Relaxed surfaces of BaAl3Si (P4/nmm)

Miller indices refer to the conventional cell with roughly a = 4.5 Å, c = 11.0 Å. A slab's termination, or an adsorbate's site, needn't be the most stable one. Unless it was free, the lattice is the bulk crystal's, which may come from another functional.

A (001) slab with Al2Ba2Si2 beyond the crystal's formula (Al8Ba4Si4), relaxed in r2SCAN:
16
Lattice="4.5955 0 0 0 4.5955 0 0 0 31.7747" pbc="T T F"
Ba 1.149 1.149 7.966
Si 3.447 3.447 9.271
Al 3.447 1.149 10.546
Al 1.149 3.447 10.546
Si 1.149 1.149 11.798
Ba 3.447 3.447 13.183
Al 1.149 1.149 14.464
Al 3.447 1.149 15.887
Al 1.149 3.447 15.887
Al 3.447 3.447 17.31
Ba 1.149 1.149 18.591
Si 3.447 3.447 19.977
Al 3.447 1.149 21.229
Al 1.149 3.447 21.229
Si 1.149 1.149 22.504
Ba 3.447 3.447 23.809

A (001) slab with Al4Ba2 beyond the crystal's formula (Al10Ba4Si2), relaxed in r2SCAN:
16
Lattice="4.5955 0 0 0 4.5955 0 0 0 31.8003" pbc="T T F"
Ba 3.447 3.447 7.871
Al 1.149 1.149 9.043
Al 3.447 1.149 10.56
Al 1.149 3.447 10.56
Al 3.447 3.447 12
Ba 1.149 1.149 13.223
Si 3.447 3.447 14.644
Al 3.447 1.149 15.9
Al 1.149 3.447 15.9
Si 1.149 1.149 17.156
Ba 3.447 3.447 18.577
Al 1.149 1.149 19.8
Al 3.447 1.149 21.24
Al 1.149 3.447 21.24
Al 3.447 3.447 22.757
Ba 1.149 1.149 23.929

A (001) slab with AlBaSi3 beyond the crystal's formula (Al16Ba6Si8), relaxed in r2SCAN:
30
Lattice="6.499 0 0 0 6.499 0 0 0 31.7747" pbc="T T F"
Ba 1.625 0 8.096
Si 4.874 0 9.292
Si 1.625 3.249 9.298
Al 3.332 1.702 10.54
Al 6.416 1.702 10.54
Al 3.332 4.797 10.54
Al 6.416 4.797 10.54
Si 1.625 0 11.788
Si 4.874 3.249 11.942
Ba 1.625 3.249 13.132
Ba 4.874 0 13.159
Al 1.625 0 14.403
Al 4.874 3.249 14.509
Al 0.037 1.625 15.887
Al 3.213 1.625 15.887
Al 0.037 4.874 15.887
Al 3.213 4.874 15.887
Al 4.874 0 17.266
Al 1.625 3.249 17.371
Ba 1.625 0 18.643
Ba 4.874 3.249 18.616
Si 4.874 0 19.832
Si 1.625 3.249 19.986
Al 3.332 1.547 21.234
Al 6.416 1.547 21.234
Al 3.332 4.952 21.234
Al 6.416 4.952 21.234
Si 1.625 0 22.477
Si 4.874 3.249 22.483
Ba 1.625 3.249 23.679
